Relaxed surfaces of GeMn2N3 (Cmc21)

Miller indices refer to the conventional cell with roughly a = 9.7 Å, b = 5.6 Å, c = 5.2 Å. A slab's termination, or an adsorbate's site, needn't be the most stable one. Unless it was free, the lattice is the bulk crystal's, which may come from another functional.

A (001) slab (8 Ge, 16 Mn and 24 N atoms, net moment 0.5 μB), relaxed in r2SCAN with the first 24 atoms held:
48
Lattice="5.5923 0 0 -2.7961 4.9249 0 0 0 32.7297" pbc="T T F"
N 0.459 0 12.22
N 3.405 1.529 12.258
N 0.609 3.396 12.258
Ge 4.279 0 12.837
Mn 1.491 1.675 12.913
Mn -1.306 3.25 12.913
N 4.261 0 14.711
N 1.282 1.525 14.88
N -1.514 3.4 14.88
Ge 0.386 0 15.43
Mn 3.166 1.667 15.403
Mn 0.37 3.258 15.403
N 0.289 0 17.3
N 3.236 1.529 17.338
N 0.439 3.396 17.338
Ge 4.109 0 17.917
Mn 1.321 1.675 17.993
Mn -1.475 3.25 17.993
N 4.092 0 19.791
N 1.112 1.525 19.96
N -1.684 3.4 19.96
Ge 0.216 0 20.51
Mn 2.996 1.667 20.483
Mn 0.2 3.258 20.483
N -2.284 4.913 7.521
N 3.387 1.6 7.914
Ge 4.324 0.003 8.003
Mn 1.436 1.6 8.01
Mn -1.385 3.324 8.035
N 0.517 3.36 7.951
N 4.38 0.003 9.907
N 1.366 1.532 9.894
N -1.439 3.395 9.901
Mn 0.524 3.309 10.233
Mn 3.319 1.62 10.253
Ge 0.519 0.007 10.427
N 0.136 0 22.358
N 3.08 1.515 22.493
N 0.283 3.409 22.493
Ge 3.998 0 23.023
Mn 1.143 1.691 22.998
Mn -1.654 3.234 22.998
N 4.083 0 24.901
N 1.077 1.511 24.969
N -1.719 3.414 24.969
Mn 3.014 1.67 25.338
Mn 0.217 3.254 25.338
Ge 0.232 0 25.665

A (310) slab (16 Ge, 32 Mn and 48 N atoms), relaxed in r2SCAN with the first 48 atoms held:
96
Lattice="9.7273 0 0 -0.2929 10.161 0 0 0 24.001" pbc="T T F"
N 5.613 4.646 9.971
N 5.467 9.727 9.971
Ge 8.97 2.6 10.138
Mn 2.509 2.677 10.115
Ge 8.824 7.681 10.138
Mn 2.362 7.757 10.115
Mn 5.717 2.676 10.172
N 8.955 4.475 10.161
N 2.253 4.643 10.171
Mn 5.571 7.756 10.172
N 8.808 9.555 10.161
N 2.106 9.724 10.171
Ge 0.854 0.098 11.042
Mn 4.096 0.072 11.012
N 0.771 1.968 11.025
N 7.443 2.006 11.005
Ge 0.708 5.178 11.042
Mn 3.949 5.152 11.012
N 0.624 7.048 11.025
N 7.296 7.087 11.005
Mn 7.313 0.071 11.056
Mn 7.166 5.151 11.056
N 4.086 2.003 11.199
N 3.939 7.084 11.199
N 0.708 4.599 12.802
N 0.562 9.679 12.802
Mn 7.331 2.629 12.946
Mn 7.185 7.709 12.946
Mn 0.812 2.628 13.003
Ge 4.065 2.552 12.969
N 4.05 4.427 12.992
N 7.075 4.595 13.002
Ge 3.919 7.633 12.969
Mn 0.666 7.708 13.003
N 3.904 9.507 12.992
N 6.929 9.676 13.002
Mn 8.918 0.024 13.843
N 2.538 1.959 13.835
Mn 8.772 5.104 13.843
N 2.391 7.039 13.835
Mn 2.408 0.023 13.887
Ge 5.677 0.05 13.873
N 5.593 1.92 13.856
Mn 2.261 5.103 13.887
Ge 5.53 5.131 13.873
N 5.447 7 13.856
N 8.908 1.955 14.03
N 8.762 7.036 14.03
Ge 4.075 2.635 7.022
Ge 3.929 7.716 7.022
N 7.067 4.567 7.424
N 6.921 9.647 7.424
N 0.979 4.63 7.502
N 0.833 9.711 7.502
Mn 7.345 2.736 7.587
Mn 7.198 7.817 7.587
Mn 0.968 2.734 7.666
N 3.917 4.477 7.659
Mn 0.822 7.815 7.666
N 3.771 9.557 7.659
Mn 8.973 0.032 8.103
Mn 8.826 5.112 8.103
Ge 5.68 0.14 8.206
N 2.659 1.874 8.225
N 5.634 2.017 8.161
Ge 5.533 5.22 8.206
N 2.513 6.955 8.225
N 5.487 7.097 8.161
Mn 2.513 0.081 8.338
Mn 2.367 5.161 8.338
N 8.982 1.996 8.356
N 8.836 7.076 8.356
Mn 2.424 2.487 15.669
N 2.166 4.268 15.749
N 5.553 4.539 15.654
Mn 2.277 7.567 15.669
N 2.019 9.348 15.749
N 5.407 9.62 15.654
Ge 8.979 2.488 15.813
Ge 8.833 7.569 15.813
Mn 5.671 2.526 15.899
N 8.969 4.369 15.858
Mn 5.525 7.606 15.899
N 8.823 9.45 15.858
N 0.912 1.783 16.343
N 0.766 6.864 16.343
Mn 7.227 5.073 16.391
Mn 7.08 10.154 16.391
N 3.823 1.916 16.468
Mn 3.817 5.054 16.456
N 3.677 6.997 16.468
Mn 3.67 10.134 16.456
N 7.447 1.814 16.57
N 7.3 6.895 16.57
Ge 0.744 5.009 16.98
Ge 0.597 10.09 16.98
